Relaxed structures from a DFT study of interstitial Si at the C core of the basal 90° Shockley partial in SiC (P63mc)

They can include metastable forms and reference structures, such as a clean host or a free molecule. Learned potentials proposed many of the starting structures, and made any amorphous part.

The defect in the perfect supercell (C448Si449, charge +2), relaxed in r2SCAN:
897
Lattice="18.6574 -20.1532 -1.5388 18.6574 20.1532 1.5388 0 0 12.3107" pbc="T T T"
Si 20.619 -17.573 -1.309
Si 17.774 -17.61 -0.022
C 17.774 -15.744 -0.027
Si 15.979 -15.109 -0.022
Si 21.349 -15.092 0.028
C 15.992 -13.229 -0.014
C 21.327 -13.222 0.003
Si 14.208 -12.593 -0.01
Si 19.547 -12.592 -0.007
Si 24.882 -12.597 0.005
C 14.214 -10.702 -0.006
C 19.545 -10.704 -0.007
C 24.876 -10.705 0.001
Si 10.659 -10.078 -0.002
Si 15.99 -10.075 -0.006
Si 21.324 -10.077 -0.004
Si 26.655 -10.078 0.002
C 10.663 -8.191 0.001
C 15.993 -8.19 -0.003
C 21.323 -8.192 -0.003
C 26.653 -8.191 0
Si 7.114 -7.568 0.004
Si 12.44 -7.558 0
Si 17.769 -7.557 -0.003
Si 23.1 -7.558 -0.001
Si 28.429 -7.559 -0.001
C 7.12 -5.676 0.009
C 12.443 -5.665 0.003
C 17.771 -5.665 -0.001
C 23.099 -5.666 -0.002
C 28.428 -5.665 -0.003
Si 5.35 -5.064 0.014
Si 10.669 -5.042 0.006
Si 15.995 -5.039 0.001
Si 21.322 -5.039 -0.002
Si 26.65 -5.041 -0.003
Si 31.978 -5.042 -0.004
C 5.362 -3.182 0.022
C 10.67 -3.154 0.01
C 15.995 -3.151 0.003
C 21.322 -3.152 -0.002
C 26.649 -3.152 -0.005
C 31.979 -3.15 -0.007
Si 8.899 -2.525 0.016
Si 14.221 -2.52 0.006
Si 19.546 -2.519 0
Si 24.871 -2.521 -0.004
Si 30.197 -2.522 -0.007
C 8.899 -0.629 0.022
C 14.22 -0.625 0.008
C 19.545 -0.625 0.001
C 24.871 -0.626 -0.004
C 30.198 -0.626 -0.01
C 35.534 -0.619 -0.025
Si 10.677 -0.002 0.015
Si 15.997 -0.001 0.005
Si 21.32 -0.001 -0.001
Si 3.599 -2.59 0.061
C 3.642 -0.729 0.128
Si 5.404 -0.013 0.061
C 18.666 -18.266 1.495
C 15.097 -15.739 1.512
C 20.437 -15.738 1.547
Si 18.66 -15.107 1.529
C 13.322 -13.227 1.527
C 18.655 -13.228 1.527
C 23.991 -13.229 1.546
Si 16.876 -12.591 1.528
Si 22.219 -12.587 1.542
C 11.548 -10.702 1.536
C 16.879 -10.702 1.532
C 22.212 -10.7 1.537
Si 13.324 -10.076 1.534
Si 18.656 -10.074 1.533
Si 23.991 -10.076 1.54
C 7.999 -8.193 1.543
C 13.328 -8.19 1.537
C 18.657 -8.19 1.535
C 23.988 -8.19 1.538
C 29.318 -8.189 1.538
Si 9.776 -7.562 1.541
Si 15.104 -7.557 1.536
Si 20.434 -7.557 1.536
Si 25.765 -7.558 1.538
C 9.781 -5.668 1.545
C 15.107 -5.664 1.539
C 20.435 -5.665 1.537
C 25.763 -5.665 1.536
C 31.093 -5.663 1.535
Si 8.008 -5.049 1.549
Si 13.332 -5.04 1.542
Si 18.659 -5.039 1.538
Si 23.986 -5.04 1.536
Si 29.314 -5.041 1.535
C 13.333 -3.152 1.545
C 18.659 -3.152 1.539
C 23.985 -3.152 1.535
C 29.314 -3.152 1.532
Si 11.56 -2.521 1.549
Si 16.883 -2.519 1.542
Si 22.209 -2.52 1.537
Si 27.534 -2.521 1.533
Si 32.865 -2.521 1.529
C 0.913 -0.624 1.537
C 16.883 -0.625 1.543
C 22.207 -0.626 1.537
C 27.534 -0.626 1.532
C 32.871 -0.622 1.521
Si 13.336 -0.001 1.548
Si 18.658 -0.001 1.541
Si 23.981 -0.002 1.535
Si 29.305 -0.001 1.528
Si 34.639 -0.002 1.527
C 13.334 1.888 1.549
C 18.658 1.888 1.54
C 23.981 1.887 1.534
C 29.305 1.888 1.525
C 34.67 1.889 1.487
Si 15.11 2.52 1.545
Si 20.433 2.519 1.538
Si 25.753 2.519 1.53
Si 31.073 2.522 1.52
C 15.107 4.415 1.543
C 20.433 4.415 1.538
C 25.758 4.413 1.531
C 31.085 4.414 1.522
Si 13.332 5.038 1.546
Si 18.657 5.038 1.54
Si 23.981 5.037 1.535
Si 29.305 5.04 1.527
C 7.999 6.925 1.547
C 13.329 6.928 1.544
C 18.657 6.928 1.54
C 23.984 6.926 1.537
C 29.313 6.926 1.531
Si 11.553 7.557 1.545
Si 16.881 7.558 1.541
Si 22.208 7.556 1.539
Si 27.535 7.557 1.535
C 11.55 9.452 1.542
C 16.88 9.455 1.54
C 22.21 9.453 1.54
C 27.54 9.45 1.538
Si 13.327 10.075 1.541
Si 18.657 10.075 1.54
Si 23.987 10.072 1.54
C 13.326 11.966 1.538
C 18.658 11.969 1.54
C 23.99 11.963 1.543
Si 15.101 12.594 1.539
Si 20.435 12.591 1.543
C 15.102 14.492 1.537
C 20.437 14.495 1.546
Si 18.664 15.115 1.534
C 18.671 17.043 1.524
Si 16.871 17.627 1.528
Si 20.448 -17.628 1.608
C 8.013 -3.16 1.556
Si 6.245 -2.537 1.566
C 6.26 -0.64 1.588
C 11.559 -0.626 1.554
Si 2.708 -0.024 1.604
Si 8.032 -0.004 1.571
C 8.033 1.884 1.576
Si 4.509 2.512 1.599
Si 9.801 2.519 1.562
C 4.455 4.406 1.558
C 9.782 4.413 1.551
Si 8.009 5.039 1.554
Si 18.635 20.104 1.579
C 2.724 1.864 1.699
Si 17.74 -17.627 3.033
C 31.979 1.889 3.047
Si 33.75 2.526 3.044
C 17.757 -15.738 3.052
Si 15.976 -15.107 3.054
Si 21.329 -15.104 3.083
C 15.986 -13.225 3.063
C 21.323 -13.223 3.077
Si 14.206 -12.591 3.067
Si 19.545 -12.589 3.069
Si 24.883 -12.594 3.084
C 14.213 -10.7 3.072
C 19.545 -10.701 3.071
C 24.877 -10.702 3.08
Si 10.658 -10.078 3.075
Si 15.988 -10.074 3.071
Si 21.323 -10.072 3.074
Si 26.655 -10.077 3.08
C 10.663 -8.191 3.079
C 15.992 -8.189 3.074
C 21.322 -8.188 3.075
C 26.653 -8.19 3.078
Si 7.111 -7.564 3.082
Si 12.44 -7.558 3.077
Si 17.769 -7.556 3.074
Si 23.1 -7.557 3.076
Si 28.429 -7.559 3.077
C 7.114 -5.668 3.086
C 12.443 -5.665 3.081
C 17.771 -5.664 3.076
C 23.099 -5.665 3.076
C 28.428 -5.664 3.074
Si 5.34 -5.051 3.09
Si 10.669 -5.042 3.084
Si 15.995 -5.038 3.078
Si 21.322 -5.039 3.076
Si 26.65 -5.041 3.074
Si 31.98 -5.042 3.072
C 5.342 -3.16 3.098
C 10.672 -3.154 3.089
C 15.996 -3.151 3.08
C 21.322 -3.152 3.076
C 26.649 -3.152 3.072
C 31.982 -3.15 3.067
Si 3.571 -2.539 3.108
Si 8.901 -2.525 3.096
Si 14.221 -2.52 3.084
Si 19.546 -2.519 3.078
Si 24.871 -2.521 3.074
Si 30.199 -2.521 3.069
C 3.574 -0.643 3.128
C 8.904 -0.63 3.106
C 14.221 -0.625 3.086
C 19.545 -0.625 3.079
C 24.87 -0.626 3.073
C 30.201 -0.625 3.065
C 35.54 -0.622 3.059
Si 5.359 -0.012 3.117
Si 10.68 -0.002 3.097
Si 15.997 -0.001 3.083
Si 21.32 -0.001 3.077
Si 26.642 -0.002 3.07
Si 31.971 0 3.061
C 5.364 1.877 3.13
C 10.678 1.887 3.099
C 15.996 1.888 3.083
C 21.32 1.888 3.076
C 26.641 1.887 3.067
Si 7.14 2.516 3.11
Si 12.453 2.519 3.091
Si 17.771 2.519 3.08
Si 23.094 2.519 3.074
Si 28.41 2.52 3.062
C 7.117 4.41 3.094
C 12.444 4.414 3.086
C 17.77 4.415 3.079
C 23.096 4.414 3.074
C 28.42 4.414 3.065
Si 5.346 5.04 3.097
Si 10.67 5.039 3.089
Si 15.995 5.038 3.082
Si 21.32 5.037 3.077
Si 26.642 5.038 3.07
Si 31.97 5.042 3.059
C 10.664 6.926 3.085
C 15.993 6.928 3.081
C 21.32 6.928 3.078
C 26.648 6.926 3.073
Si 8.889 7.558 3.085
Si 14.217 7.558 3.082
Si 19.544 7.557 3.079
Si 24.871 7.556 3.076
Si 30.199 7.559 3.07
C 8.885 9.451 3.081
C 14.216 9.454 3.08
C 19.544 9.454 3.079
C 24.875 9.451 3.079
Si 10.662 10.075 3.08
Si 15.992 10.076 3.079
Si 21.322 10.072 3.08
Si 26.652 10.072 3.078
C 15.993 11.97 3.077
C 21.322 11.965 3.082
Si 12.436 12.594 3.077
Si 17.77 12.596 3.077
Si 23.103 12.586 3.084
C 17.773 14.504 3.073
C 23.105 14.482 3.089
Si 15.989 15.112 3.074
Si 21.327 15.09 3.098
C 15.994 17.007 3.067
C 21.327 16.977 3.11
Si 19.562 17.62 3.088
C 18.627 -18.264 4.569
Si 20.417 -17.627 4.592
C 15.079 -15.735 4.585
C 20.421 -15.735 4.612
Si 18.642 -15.104 4.594
C 13.316 -13.224 4.604
C 18.65 -13.223 4.604
C 23.988 -13.228 4.623
Si 16.871 -12.587 4.603
Si 22.217 -12.583 4.612
C 11.546 -10.701 4.613
C 16.877 -10.699 4.609
C 22.212 -10.697 4.613
Si 13.322 -10.074 4.611
Si 18.654 -10.071 4.609
Si 23.991 -10.075 4.617
C 7.997 -8.191 4.62
C 13.327 -8.188 4.615
C 18.657 -8.188 4.613
C 23.988 -8.189 4.616
C 29.318 -8.189 4.616
Si 9.775 -7.56 4.619
Si 15.104 -7.555 4.614
Si 20.434 -7.556 4.614
Si 25.765 -7.558 4.616
C 9.778 -5.665 4.622
C 15.107 -5.663 4.617
C 20.435 -5.664 4.615
C 25.764 -5.664 4.614
C 31.094 -5.663 4.611
Si 8.004 -5.045 4.626
Si 13.332 -5.04 4.62
Si 18.659 -5.038 4.616
Si 23.986 -5.04 4.614
Si 29.314 -5.042 4.611
C 8.005 -3.155 4.632
C 13.334 -3.152 4.623
C 18.659 -3.151 4.617
C 23.985 -3.152 4.613
C 29.314 -3.152 4.608
Si 6.234 -2.527 4.638
Si 11.561 -2.522 4.628
Si 16.884 -2.519 4.619
Si 22.209 -2.52 4.615
Si 27.534 -2.521 4.61
Si 32.863 -2.522 4.606
C 0.892 -0.626 4.607
C 11.562 -0.627 4.633
C 16.883 -0.625 4.621
C 22.208 -0.626 4.615
C 27.532 -0.627 4.607
C 32.863 -0.624 4.599
Si 2.674 -0.007 4.648
Si 8.015 -0.005 4.642
Si 13.338 -0.001 4.627
Si 18.659 -0.001 4.618
Si 23.982 -0.002 4.612
Si 29.302 -0.002 4.602
Si 34.632 0 4.594
C 2.67 1.88 4.65
C 8.011 1.884 4.648
C 13.336 1.888 4.628
C 18.658 1.888 4.618
C 23.981 1.887 4.612
C 29.3 1.887 4.594
C 34.629 1.89 4.577
Si 9.79 2.518 4.636
Si 15.111 2.52 4.623
Si 20.433 2.519 4.616
Si 25.754 2.519 4.608
Si 31.067 2.522 4.585
C 4.443 4.412 4.631
C 9.779 4.413 4.629
C 15.107 4.415 4.621
C 20.433 4.415 4.616
C 25.758 4.413 4.609
C 31.082 4.415 4.594
Si 8.005 5.038 4.632
Si 13.332 5.038 4.624
Si 18.657 5.038 4.618
Si 23.982 5.037 4.613
Si 29.304 5.04 4.602
C 7.999 6.925 4.625
C 13.329 6.928 4.622
C 18.657 6.928 4.618
C 23.984 6.926 4.615
C 29.312 6.926 4.608
Si 11.553 7.558 4.623
Si 16.88 7.557 4.619
Si 22.208 7.556 4.617
Si 27.534 7.557 4.612
C 11.55 9.453 4.619
C 16.88 9.454 4.618
C 22.21 9.453 4.619
C 27.54 9.45 4.616
Si 13.327 10.075 4.618
Si 18.655 10.074 4.618
Si 23.987 10.071 4.619
C 13.327 11.966 4.616
C 18.655 11.967 4.617
C 23.99 11.961 4.622
Si 15.102 12.594 4.615
Si 20.434 12.587 4.624
C 15.104 14.493 4.612
C 20.433 14.483 4.63
Si 18.659 15.108 4.62
C 18.66 17.005 4.614
Si 16.878 17.63 4.609
Si 18.658 20.148 4.613
C 6.232 -0.631 4.652
Si 4.455 2.519 4.651
Si 17.633 -17.614 6.037
C 17.729 -15.732 6.122
Si 15.955 -15.098 6.125
Si 21.323 -15.079 6.132
C 15.977 -13.218 6.14
C 21.32 -13.21 6.147
Si 14.199 -12.587 6.143
Si 19.54 -12.582 6.141
C 14.21 -10.698 6.149
C 19.543 -10.697 6.148
Si 15.986 -10.07 6.148
Si 31.978 -5.043 6.149
C 26.65 -3.152 6.15
C 31.977 -3.152 6.144
Si 30.195 -2.523 6.146
C 30.19 -0.628 6.14
C 35.524 -0.623 6.136
Si 26.643 -0.002 6.147
Si 31.954 -0.001 6.131
Si 37.294 0.003 6.118
C 26.643 1.886 6.145
C 31.939 1.887 6.117
Si 28.414 2.519 6.139
Si 33.694 2.526 6.097
C 28.422 4.413 6.142
Si 26.644 5.037 6.147
Si 31.96 5.045 6.133
Si 30.196 7.561 6.147
C 15.989 17.005 6.146
Si 24.88 -12.597 6.161
C 24.876 -10.704 6.157
Si 10.658 -10.077 6.153
Si 21.323 -10.074 6.153
Si 26.655 -10.078 6.158
C 10.662 -8.19 6.157
C 15.991 -8.187 6.152
C 21.323 -8.19 6.154
C 26.653 -8.191 6.155
Si 7.11 -7.562 6.16
Si 12.439 -7.557 6.155
Si 17.769 -7.555 6.153
Si 23.1 -7.557 6.154
Si 28.429 -7.559 6.154
C 7.111 -5.665 6.164
C 12.442 -5.664 6.158
C 17.771 -5.664 6.155
C 23.099 -5.665 6.153
C 28.428 -5.664 6.151
Si 5.337 -5.046 6.165
Si 10.668 -5.042 6.161
Si 15.995 -5.038 6.156
Si 21.323 -5.039 6.154
Si 26.65 -5.041 6.152
C 5.337 -3.154 6.173
C 10.669 -3.153 6.166
C 15.996 -3.151 6.159
C 21.322 -3.152 6.154
Si 3.565 -2.526 6.171
Si 8.898 -2.524 6.17
Si 14.222 -2.52 6.162
Si 19.546 -2.519 6.156
Si 24.871 -2.521 6.151
C 3.555 -0.628 6.192
C 8.898 -0.629 6.176
C 14.222 -0.626 6.165
C 19.545 -0.625 6.157
C 24.87 -0.626 6.151
Si 5.342 -0.003 6.185
Si 10.676 -0.003 6.171
Si 15.998 -0.001 6.161
Si 21.32 -0.001 6.154
C 5.33 1.886 6.193
C 10.672 1.886 6.173
C 15.997 1.888 6.161
C 21.32 1.888 6.154
Si 7.117 2.518 6.181
Si 12.449 2.519 6.167
Si 17.772 2.519 6.158
Si 23.094 2.519 6.152
C 7.108 4.411 6.171
C 12.443 4.414 6.163
C 17.77 4.415 6.157
C 23.096 4.414 6.152
Si 5.336 5.04 6.168
Si 10.668 5.038 6.166
Si 15.995 5.038 6.159
Si 21.32 5.037 6.154
C 10.664 6.926 6.162
C 15.993 6.928 6.159
C 21.32 6.928 6.156
C 26.648 6.926 6.151
Si 8.889 7.558 6.163
Si 14.217 7.558 6.16
Si 19.544 7.557 6.157
Si 24.872 7.556 6.154
C 8.885 9.451 6.159
C 14.215 9.454 6.157
C 19.544 9.455 6.157
C 24.875 9.451 6.157
Si 10.662 10.075 6.158
Si 15.991 10.075 6.157
Si 21.322 10.072 6.158
Si 26.652 10.073 6.156
C 15.991 11.967 6.155
C 21.323 11.963 6.161
Si 12.436 12.594 6.154
Si 17.767 12.593 6.156
Si 23.102 12.589 6.161
C 17.767 14.493 6.156
C 23.102 14.487 6.166
Si 15.988 15.111 6.151
Si 21.327 15.104 6.167
C 21.325 16.997 6.175
Si 19.551 17.627 6.155
Si 20.168 -17.483 7.321
C 18.413 -18.278 7.56
Si 34.593 0.003 7.647
C 34.55 1.889 7.62
C 15.085 -15.735 7.671
C 20.394 -15.689 7.665
Si 18.615 -15.074 7.655
C 13.317 -13.224 7.683
C 18.639 -13.21 7.678
C 23.987 -13.234 7.701
Si 16.863 -12.578 7.679
Si 22.214 -12.595 7.693
C 11.546 -10.701 7.691
C 16.874 -10.694 7.686
C 22.21 -10.705 7.693
Si 13.321 -10.073 7.689
Si 18.654 -10.073 7.688
Si 23.989 -10.078 7.695
C 7.997 -8.19 7.697
C 13.327 -8.188 7.693
C 18.657 -8.189 7.692
C 23.987 -8.192 7.694
C 29.318 -8.189 7.694
Si 9.775 -7.56 7.696
Si 15.104 -7.556 7.692
Si 20.434 -7.557 7.692
Si 25.764 -7.559 7.693
C 9.778 -5.665 7.7
C 15.106 -5.663 7.695
C 20.435 -5.665 7.693
C 25.763 -5.665 7.691
C 31.093 -5.663 7.69
Si 8.004 -5.045 7.702
Si 13.331 -5.039 7.697
Si 18.659 -5.039 7.694
Si 23.986 -5.04 7.692
Si 29.313 -5.042 7.69
C 8.005 -3.155 7.708
C 13.332 -3.152 7.7
C 18.659 -3.152 7.695
C 23.986 -3.152 7.691
C 29.313 -3.153 7.687
Si 6.236 -2.527 7.708
Si 11.559 -2.521 7.704
Si 16.884 -2.519 7.697
Si 22.209 -2.52 7.692
Si 27.533 -2.522 7.688
Si 32.854 -2.526 7.682
C 0.88 -0.623 7.666
C 6.236 -0.631 7.714
C 11.559 -0.627 7.708
C 16.883 -0.625 7.699
C 22.208 -0.626 7.693
C 27.532 -0.627 7.686
C 32.841 -0.63 7.673
Si 2.665 0.002 7.721
Si 8.016 -0.004 7.713
Si 13.336 -0.001 7.704
Si 18.659 -0.001 7.696
Si 23.982 -0.002 7.69
Si 29.302 -0.003 7.681
C 2.652 1.882 7.654
C 8.003 1.885 7.717
C 13.334 1.887 7.704
C 18.658 1.888 7.696
C 23.983 1.887 7.69
C 29.299 1.886 7.678
Si 4.438 2.527 7.726
Si 9.785 2.519 7.71
Si 15.11 2.519 7.7
Si 20.433 2.519 7.694
Si 25.756 2.518 7.686
Si 31.064 2.521 7.666
C 4.43 4.416 7.709
C 9.776 4.413 7.705
C 15.107 4.415 7.699
C 20.433 4.414 7.694
C 25.759 4.413 7.687
C 31.082 4.414 7.675
Si 8.003 5.037 7.707
Si 13.332 5.038 7.701
Si 18.657 5.038 7.696
Si 23.982 5.037 7.69
Si 29.303 5.04 7.681
C 7.997 6.924 7.702
C 13.329 6.927 7.699
C 18.657 6.928 7.696
C 23.985 6.926 7.693
C 29.311 6.927 7.686
Si 11.553 7.557 7.7
Si 16.881 7.558 7.697
Si 22.208 7.556 7.695
Si 27.534 7.557 7.69
C 11.55 9.452 7.697
C 16.88 9.455 7.696
C 22.21 9.453 7.697
C 27.539 9.451 7.694
Si 13.327 10.075 7.696
Si 18.656 10.075 7.696
Si 23.987 10.073 7.696
C 13.326 11.965 7.693
C 18.656 11.969 7.697
C 23.989 11.963 7.699
Si 15.101 12.593 7.693
Si 20.434 12.591 7.699
C 15.101 14.491 7.69
C 20.434 14.491 7.704
Si 18.657 15.109 7.694
C 18.655 17.005 7.691
Si 16.872 17.629 7.684
Si 19.881 -18.69 9.088
Si 17.616 -17.565 9.144
Si 37.2 -0.041 9.099
C 17.75 -15.721 9.208
Si 15.957 -15.092 9.211
Si 21.334 -15.137 9.228
C 15.982 -13.218 9.219
C 21.319 -13.247 9.227
Si 14.201 -12.587 9.223
Si 19.545 -12.595 9.221
Si 24.881 -12.598 9.238
C 14.211 -10.698 9.227
C 19.545 -10.706 9.226
C 24.877 -10.706 9.234
Si 10.658 -10.077 9.231
Si 15.988 -10.072 9.228
Si 21.323 -10.076 9.23
Si 26.655 -10.079 9.235
C 10.663 -8.19 9.234
C 15.992 -8.188 9.231
C 21.322 -8.192 9.231
C 26.652 -8.191 9.233
Si 7.111 -7.563 9.237
Si 12.439 -7.557 9.233
Si 17.769 -7.556 9.231
Si 23.099 -7.559 9.232
Si 28.429 -7.56 9.232
C 7.113 -5.667 9.242
C 12.442 -5.664 9.236
C 17.77 -5.664 9.232
C 23.099 -5.666 9.231
C 28.428 -5.665 9.23
Si 5.341 -5.049 9.242
Si 10.668 -5.042 9.239
Si 15.995 -5.039 9.234
Si 21.323 -5.039 9.232
Si 26.65 -5.041 9.23
Si 31.977 -5.043 9.229
C 5.344 -3.157 9.249
C 10.669 -3.153 9.243
C 15.996 -3.151 9.236
C 21.322 -3.152 9.232
C 26.649 -3.153 9.228
C 31.977 -3.152 9.225
Si 3.58 -2.537 9.238
Si 8.897 -2.524 9.247
Si 14.221 -2.52 9.239
Si 19.546 -2.519 9.233
Si 24.871 -2.521 9.229
Si 30.194 -2.523 9.225
C 14.221 -0.625 9.242
C 19.546 -0.625 9.234
C 24.871 -0.626 9.229
C 30.192 -0.627 9.222
C 35.477 -0.64 9.206
Si 10.675 -0.002 9.247
Si 15.997 -0.001 9.238
Si 21.32 -0.001 9.232
Si 26.643 -0.002 9.226
Si 31.957 -0.003 9.215
C 10.671 1.886 9.246
C 15.996 1.888 9.238
C 21.32 1.888 9.232
C 26.644 1.886 9.225
C 31.949 1.886 9.209
Si 12.448 2.519 9.242
Si 17.771 2.519 9.235
Si 23.095 2.519 9.229
Si 28.414 2.519 9.22
Si 33.701 2.528 9.18
C 7.11 4.41 9.247
C 12.443 4.414 9.24
C 17.77 4.415 9.235
C 23.096 4.414 9.23
C 28.422 4.413 9.222
Si 5.336 5.033 9.246
Si 10.668 5.038 9.242
Si 15.995 5.038 9.237
Si 21.32 5.037 9.232
Si 26.644 5.037 9.226
Si 31.96 5.045 9.215
C 10.663 6.926 9.239
C 15.993 6.928 9.236
C 21.32 6.928 9.233
C 26.648 6.926 9.229
Si 8.889 7.557 9.239
Si 14.217 7.558 9.237
Si 19.544 7.557 9.235
Si 24.872 7.556 9.232
Si 30.196 7.561 9.225
C 8.885 9.45 9.236
C 14.216 9.454 9.235
C 19.545 9.455 9.235
C 24.875 9.452 9.234
Si 10.662 10.075 9.235
Si 15.992 10.076 9.234
Si 21.322 10.074 9.236
Si 26.652 10.074 9.233
C 15.992 11.969 9.233
C 21.323 11.967 9.238
Si 12.436 12.593 9.232
Si 17.768 12.596 9.236
Si 23.102 12.591 9.238
C 17.769 14.501 9.237
C 23.102 14.49 9.243
Si 15.985 15.107 9.228
Si 21.327 15.107 9.24
C 15.983 17 9.222
C 21.325 17.006 9.248
Si 19.55 17.626 9.217
C 3.588 -0.63 9.256
C 8.895 -0.628 9.252
Si 5.375 -0.003 9.251
C 5.331 1.881 9.263
Si 7.123 2.518 9.257
C 18.757 -18.276 10.626
C 0.935 -0.466 10.735
C 34.584 1.885 10.741
C 15.092 -15.736 10.751
C 20.457 -15.742 10.792
Si 18.663 -15.113 10.758
C 13.32 -13.225 10.761
C 18.66 -13.237 10.759
C 23.99 -13.235 10.777
Si 16.877 -12.593 10.76
Si 22.216 -12.599 10.767
C 11.547 -10.701 10.769
C 16.881 -10.704 10.764
C 22.21 -10.708 10.768
Si 13.323 -10.075 10.768
Si 18.657 -10.076 10.765
Si 23.989 -10.079 10.772
C 7.999 -8.193 10.774
C 13.327 -8.189 10.771
C 18.658 -8.191 10.768
C 23.987 -8.193 10.771
C 29.318 -8.189 10.771
Si 9.776 -7.561 10.774
Si 15.104 -7.556 10.77
Si 20.434 -7.557 10.77
Si 25.764 -7.559 10.771
C 9.779 -5.666 10.777
C 15.106 -5.664 10.773
C 20.435 -5.665 10.77
C 25.763 -5.666 10.769
C 31.093 -5.663 10.768
Si 8.006 -5.047 10.781
Si 13.331 -5.04 10.775
Si 18.659 -5.039 10.771
Si 23.986 -5.04 10.77
Si 29.313 -5.042 10.768
C 8.008 -3.156 10.786
C 13.332 -3.152 10.778
C 18.659 -3.152 10.772
C 23.986 -3.153 10.769
C 29.313 -3.152 10.766
Si 6.238 -2.533 10.792
Si 11.559 -2.521 10.782
Si 16.883 -2.519 10.775
Si 22.209 -2.52 10.77
Si 27.534 -2.521 10.767
Si 32.856 -2.524 10.763
C 6.236 -0.632 10.802
C 11.558 -0.626 10.785
C 16.883 -0.625 10.776
C 22.208 -0.626 10.771
C 27.533 -0.626 10.765
C 32.856 -0.626 10.758
Si 8.02 -0.004 10.794
Si 13.336 -0.001 10.781
Si 18.659 -0.001 10.774
Si 23.982 -0.002 10.768
Si 29.303 -0.002 10.762
Si 34.614 -0.003 10.752
C 8.012 1.884 10.793
C 13.333 1.888 10.78
C 18.658 1.888 10.774
C 23.982 1.887 10.768
C 29.304 1.887 10.76
Si 4.511 2.499 10.84
Si 9.79 2.518 10.786
Si 15.11 2.519 10.777
Si 20.433 2.519 10.771
Si 25.755 2.519 10.764
Si 31.07 2.522 10.754
C 4.445 4.39 10.788
C 9.779 4.412 10.782
C 15.107 4.415 10.776
C 20.433 4.414 10.771
C 25.759 4.413 10.765
C 31.084 4.414 10.756
Si 8.006 5.037 10.784
Si 13.332 5.038 10.778
Si 18.657 5.038 10.773
Si 23.982 5.037 10.768
Si 29.304 5.04 10.761
C 7.998 6.924 10.779
C 13.328 6.928 10.776
C 18.657 6.929 10.774
C 23.984 6.926 10.77
C 29.312 6.926 10.765
Si 11.553 7.557 10.777
Si 16.881 7.558 10.774
Si 22.208 7.556 10.772
Si 27.535 7.557 10.768
C 11.55 9.452 10.774
C 16.881 9.456 10.774
C 22.21 9.453 10.774
C 27.54 9.451 10.771
Si 13.327 10.075 10.774
Si 18.657 10.075 10.774
Si 23.987 10.073 10.774
C 13.326 11.966 10.771
C 18.657 11.97 10.774
C 23.989 11.965 10.777
Si 15.101 12.594 10.771
Si 20.435 12.593 10.777
C 15.101 14.492 10.769
C 20.435 14.499 10.781
Si 18.659 15.113 10.775
C 18.659 17.035 10.772
Si 16.853 17.616 10.76
Si 2.918 -0.137 10.899
C 2.907 1.7 11.211
Si 26.643 -0.002 12.304
Si 31.965 -0.001 12.298
C 10.673 1.887 12.326
C 15.995 1.888 12.316
C 21.32 1.888 12.309
C 26.644 1.887 12.303
C 31.965 1.888 12.294
Si 12.45 2.519 12.32
Si 17.771 2.519 12.313
Si 23.094 2.519 12.307
Si 28.414 2.52 12.299
Si 33.722 2.529 12.289
C 7.12 4.41 12.326
C 12.444 4.414 12.318
C 17.77 4.415 12.312
C 23.096 4.414 12.307
C 28.422 4.414 12.3
Si 5.345 5.033 12.326
Si 10.67 5.038 12.32
Si 15.995 5.038 12.314
Si 21.32 5.037 12.31
Si 26.643 5.038 12.304
Si 31.964 5.044 12.295
C 10.664 6.926 12.317
C 15.993 6.928 12.314
C 21.32 6.928 12.311
C 26.648 6.926 12.306
Si 8.889 7.557 12.317
Si 14.217 7.558 12.315
Si 19.544 7.557 12.312
Si 24.872 7.556 12.309
Si 30.198 7.56 12.304
C 8.885 9.45 12.313
C 14.216 9.454 12.313
C 19.545 9.455 12.312
C 24.875 9.451 12.312
Si 10.662 10.075 12.313
Si 15.992 10.076 12.312
Si 21.322 10.073 12.313
Si 26.652 10.072 12.31
C 15.993 11.969 12.311
C 21.323 11.967 12.315
Si 12.436 12.594 12.31
Si 17.768 12.595 12.312
Si 23.102 12.59 12.316
C 17.77 14.501 12.311
C 23.103 14.491 12.321
Si 15.985 15.108 12.309
Si 21.328 15.105 12.321
C 15.985 17.004 12.305
C 21.339 17.023 12.331
Si 19.571 17.62 12.294
C 5.407 1.878 12.375
Si 7.161 2.516 12.351
